Relaxed surfaces of BaCu2Te2 (I4/mmm)

Miller indices refer to the conventional cell with roughly a = 4.3 Å, c = 14.1 Å. A slab's termination, or an adsorbate's site, needn't be the most stable one. Unless it was free, the lattice is the bulk crystal's, which may come from another functional.

A (103) slab (5 Ba, 10 Cu and 10 Te atoms), relaxed in r2SCAN+rVV10 with the first 7 atoms held:
25
Lattice="4.2479 0 0 -2.1239 9.4862 0 0 0 29.9613" pbc="T T F"
Cu 2.124 7.809 12.62
Cu 0 6.383 14.194
Te 0 3.787 14.708
Ba 2.124 0.926 14.981
Te 2.124 7.552 15.254
Cu 2.124 4.956 15.767
Cu 0 3.53 17.341
Te 0 9.472 7.923
Cu 2.124 2.48 8.624
Te 0 3.9 8.765
Ba 2.124 6.952 8.942
Cu 0 1.156 9.173
Cu 2.124 0.496 10.454
Te 0 6.696 11.597
Ba 2.124 3.868 11.808
Te 0 0.873 11.939
Te 0 0.98 18.023
Ba 0 7.471 18.154
Te 2.124 4.643 18.364
Cu 2.124 1.356 19.507
Cu 0 0.697 20.788
Ba 0 4.387 21.02
Te 2.124 7.439 21.196
Cu 0 8.859 21.337
Te 2.124 1.866 22.039

A (105) slab (12 Ba, 24 Cu and 24 Te atoms), relaxed in r2SCAN+rVV10 with the first 22 atoms held:
60
Lattice="8.4957 0 0 -2.1239 12.7344 0 0 0 29.8654" pbc="T T F"
Ba 2.124 5.65 12.588
Ba 6.372 5.65 12.588
Te 0 8.489 13.031
Te 4.248 8.489 13.031
Cu 0 11.131 13.175
Cu 4.248 11.131 13.175
Cu 2.124 9.36 14.347
Cu 6.372 9.36 14.347
Te 2.124 12.002 14.49
Te 6.372 12.002 14.49
Ba 2.124 2.107 14.933
Ba 6.372 2.107 14.933
Te 0 4.947 15.375
Te 4.248 4.947 15.375
Cu 0 7.589 15.519
Cu 4.248 7.589 15.519
Cu 2.124 5.817 16.691
Cu 6.372 5.817 16.691
Te 2.124 8.459 16.834
Te 6.372 8.459 16.834
Ba 0 11.299 17.277
Ba 4.248 11.299 17.277
Te 2.27 3.198 7.888
Te 6.232 3.192 7.889
Cu 0.003 4.275 8.543
Ba 0.004 0.891 8.621
Cu 2.15 5.411 9.131
Cu 6.352 5.405 9.129
Cu 4.25 3.983 9.522
Te 4.254 6.748 9.563
Te 0 6.667 9.71
Cu 2.129 2.99 10.442
Cu 6.369 2.985 10.443
Ba 2.128 9.338 10.473
Ba 6.37 9.342 10.535
Te 0.044 12.003 10.624
Te 4.209 12.004 10.625
Te 0.002 2.663 11.883
Cu 4.25 0.099 11.99
Te 4.249 2.774 12.008
Cu 6.375 12.66 11.985
Te 4.247 1.44 17.858
Cu 4.246 4.115 17.876
Cu -0.004 4.289 17.88
Te -0.002 1.551 17.983
Te 2.163 4.944 19.24
Te 6.328 4.945 19.241
Ba 0.002 7.607 19.33
Cu 2.127 1.229 19.423
Cu 6.366 1.224 19.424
Ba 4.244 7.61 19.392
Te 6.372 10.282 20.155
Cu 4.246 0.231 20.343
Te 2.117 10.201 20.303
Cu 0.02 11.544 20.736
Cu 4.222 11.537 20.734
Ba -0.004 3.323 21.244
Cu 6.369 12.674 21.322
Te 2.264 1.022 21.977
Te 6.226 1.017 21.977

A (102) slab (6 Ba, 12 Cu and 12 Te atoms), relaxed in r2SCAN+rVV10 with the first 12 atoms held:
30
Lattice="4.2479 0 0 0 16.4234 0 0 0 26.5206" pbc="T T F"
Te 2.124 9.273 11.35
Te 0 5.474 11.535
Ba 2.124 2.718 12.351
Cu 2.124 6.824 12.351
Cu 2.124 15.036 12.351
Te 0 16.386 13.168
Te 2.124 12.587 13.353
Cu 0 5.725 14.169
Ba 0 9.831 14.169
Cu 0 13.937 14.169
Te 2.124 7.076 14.985
Te 0 3.276 15.171
Te 0 7.53 7.761
Ba 2.124 4.977 8.823
Cu 2.124 8.19 9.023
Te 0 2.112 9.384
Cu 2.124 0.737 9.523
Te 2.124 14.635 9.643
Cu 0 7.848 10.396
Cu 0 15.975 10.531
Ba 0 12.204 10.675
Ba 2.124 0.346 15.845
Cu 2.124 12.998 15.99
Cu 2.124 4.702 16.125
Te 0 14.338 16.877
Cu 0 11.812 16.998
Te 2.124 10.437 17.137
Cu 0 4.36 17.497
Ba 0 7.572 17.697
Te 2.124 5.019 18.76

A (101) slab (4 Ba, 8 Cu and 8 Te atoms), relaxed in r2SCAN+rVV10 with the first 8 atoms held:
20
Lattice="4.2479 0 0 -2.1239 7.3416 0 0 0 30.9446" pbc="T T F"
Cu 0 1.52 12.423
Ba 2.124 4.884 13.439
Cu 2.124 0.906 14.456
Te 0 2.416 14.912
Te 0 6.123 16.032
Cu 0 0.291 16.489
Ba 2.124 3.655 17.505
Cu 0 7.018 18.522
Te 2.124 1.11 7.8
Cu 0 2.043 8.865
Ba 2.124 6.222 9.405
Cu 2.124 2.008 10.304
Te 0 3.685 10.814
Te 0 7.337 12.004
Te 0 1.201 18.941
Te 0 4.853 20.13
Cu 2.124 6.53 20.64
Ba 2.123 2.317 21.539
Cu 0 6.495 22.08
Te 0 0.087 23.145
